Relaxed crystal structures

Ba2Pd12As7 (P-3), relaxed in r2SCAN:
{"group": "P-3", "cell": {"a": 10.155, "c": 4.237}, "sites": [["Ba", "2d", "1/3", "2/3", 0.2539], ["Pd", "6g", 0.0533, 0.4315, 0.7503], ["Pd", "6g", 0.1115, 0.2469, 0.2783], ["As", "1a", 0, 0, 0], ["As", "6g", 0.1037, 0.704, 0.7547]]}

Y2Ni12As7 (P-6), relaxed in r2SCAN:
{"group": "P-6", "cell": {"a": 9.29, "c": 3.809}, "sites": [["Y", "1a", 0, 0, 0], ["Y", "1d", "1/3", "2/3", 0.5], ["Ni", "3j", 0.1029, 0.3916, 0], ["Ni", "3j", 0.3879, 0.2053, 0], ["Ni", "3k", 0.0432, 0.7593, 0.5], ["Ni", "3k", 0.5527, 0.1238, 0.5], ["As", "1e", "2/3", "1/3", 0], ["As", "3j", 0.0713, 0.6232, 0], ["As", "3k", 0.2612, 0.0356, 0.5]]}

Ca2Ni12As7 (P-6), relaxed in r2SCAN:
{"group": "P-6", "cell": {"a": 9.328, "c": 3.798}, "sites": [["Ca", "1a", 0, 0, 0], ["Ca", "1d", "1/3", "2/3", 0.5], ["Ni", "3j", 0.1014, 0.3886, 0], ["Ni", "3j", 0.3881, 0.2074, 0], ["Ni", "3k", 0.0422, 0.7574, 0.5], ["Ni", "3k", 0.5536, 0.1256, 0.5], ["As", "1e", "2/3", "1/3", 0], ["As", "3j", 0.0725, 0.6232, 0], ["As", "3k", 0.2623, 0.0356, 0.5]]}

Dy2Ni12As7 (P-6), relaxed in r2SCAN:
{"group": "P-6", "cell": {"a": 9.283, "c": 3.803}, "sites": [["Dy", "1a", 0, 0, 0], ["Dy", "1d", "1/3", "2/3", 0.5], ["Ni", "3j", 0.1033, 0.3916, 0], ["Ni", "3j", 0.3876, 0.2053, 0], ["Ni", "3k", 0.0435, 0.7597, 0.5], ["Ni", "3k", 0.5521, 0.1231, 0.5], ["As", "1e", "2/3", "1/3", 0], ["As", "3j", 0.0716, 0.623, 0], ["As", "3k", 0.2606, 0.0356, 0.5]]}

Dy2Rh12As7 (P-3), relaxed in r2SCAN:
{"group": "P-3", "cell": {"a": 9.88, "c": 3.899}, "sites": [["Dy", "2d", "1/3", "2/3", 0.2528], ["Rh", "6g", 0.0663, 0.4481, 0.7507], ["Rh", "6g", 0.114, 0.2639, 0.2541], ["As", "1a", 0, 0, 0], ["As", "6g", 0.1186, 0.7128, 0.7493]]}
